Relaxed crystal structures

Sr2CrO4Cl (Pbcm), relaxed in r2SCAN+U:
{"group": "Pbcm", "cell": {"a": 6.515, "b": 7.471, "c": 11.428}, "sites": [["Sr", "4c", 0.1215, 0.25, 0], ["Sr", "4d", 0.3651, 0.534, 0.25], ["Cr", "4c", 0.6237, 0.25, 0], ["Cl", "4d", 0.0232, 0.8286, 0.25], ["O", "8e", 0.2175, 0.5773, 0.0327], ["O", "8e", 0.4648, 0.2317, 0.6178]]}

NaCr2O4 (Pnma), relaxed in r2SCAN+U:
{"group": "Pnma", "cell": {"a": 8.967, "b": 2.925, "c": 10.41}, "sites": [["Na", "4c", 0.7573, 0.25, 0.6531], ["Cr", "4c", 0.4187, 0.25, 0.1045], ["Cr", "4c", 0.4368, 0.25, 0.6134], ["O", "4c", 0.2046, 0.25, 0.1493], ["O", "4c", 0.1124, 0.25, 0.4816], ["O", "4c", 0.5231, 0.25, 0.784], ["O", "4c", 0.425, 0.25, 0.4282]]}

La2NiCrO6 (P21/c), relaxed in r2SCAN+U:
{"group": "P2_1/n", "cell": {"a": 5.475, "b": 5.461, "c": 7.89, "beta": 90.33}, "sites": [["La", "4e", 0.9961, 0.0298, 0.2493], ["Ni", "2c", 0, 0.5, 0], ["Cr", "2b", 0.5, 0, 0], ["O", "4e", 0.7059, 0.275, 0.0363], ["O", "4e", 0.2281, 0.2077, 0.9644], ["O", "4e", 0.069, 0.488, 0.2556]]}

Cr2O3F (Pmc21), relaxed in r2SCAN+U:
{"group": "Pmc2_1", "cell": {"a": 2.958, "b": 4.617, "c": 9.418}, "sites": [["Cr", "2a", 0, 0.7444, 0.859], ["Cr", "2b", 0.5, 0.7488, 0.1447], ["F", "2a", 0, 0.9831, 0.0441], ["O", "2b", 0.5, 0.5791, 0.9652], ["O", "2a", 0, 0.5484, 0.2169], ["O", "2b", 0.5, 0.959, 0.7773]]}

LiCr2O4 (Pmc21), relaxed in r2SCAN+U:
{"group": "Pmc2_1", "cell": {"a": 2.923, "b": 4.879, "c": 9.336}, "sites": [["Cr", "2a", 0, 0.7505, 0.856], ["Cr", "2b", 0.5, 0.7631, 0.1391], ["O", "2a", 0, 0.9483, 0.0381], ["O", "2b", 0.5, 0.5523, 0.9578], ["O", "2a", 0, 0.5339, 0.2078], ["O", "2b", 0.5, 0.9588, 0.7776], ["Li", "2a", 0, 0.3188, 0.0253]]}

NaCr2O4 (P21/m), relaxed in r2SCAN+U:
{"group": "P2_1/m", "cell": {"a": 5.032, "b": 5.805, "c": 5.806, "beta": 105.97}, "sites": [["Na", "2e", 0.69, 0.25, 0.5053], ["Cr", "2a", 0, 0, 0], ["Cr", "2e", 0.4932, 0.25, -0.0111], ["O", "4f", 0.3926, 0.0024, 0.1827], ["O", "2e", 0.8798, 0.25, 0.1696], ["O", "2e", 0.1054, 0.25, 0.8214]]}

LiCr2O4 (P2/m), relaxed in r2SCAN+U:
{"group": "P2/m", "cell": {"a": 4.643, "b": 2.881, "c": 4.644, "beta": 91.51}, "sites": [["Cr", "1a", 0, 0, 0], ["Cr", "1h", 0.5, 0.5, 0.5], ["Li", "1d", 0.5, 0, 0], ["O", "2m", 0.2825, 0, 0.3239], ["O", "2n", 0.2312, 0.5, 0.8335]]}

LiCr2O4 (Pmn21), relaxed in r2SCAN+U:
{"group": "Pmn2_1", "cell": {"a": 2.924, "b": 9.326, "c": 4.88}, "sites": [["Cr", "2a", 0, 0.6059, 0.75], ["Cr", "2a", 0, 0.1107, 0.2616], ["O", "2a", 0, 0.7886, 0.9453], ["O", "2a", 0, 0.2906, 0.0498], ["O", "2a", 0, 0.9629, 0.5375], ["O", "2a", 0, 0.4691, 0.4585], ["Li", "2a", 0, 0.7757, 0.3163]]}
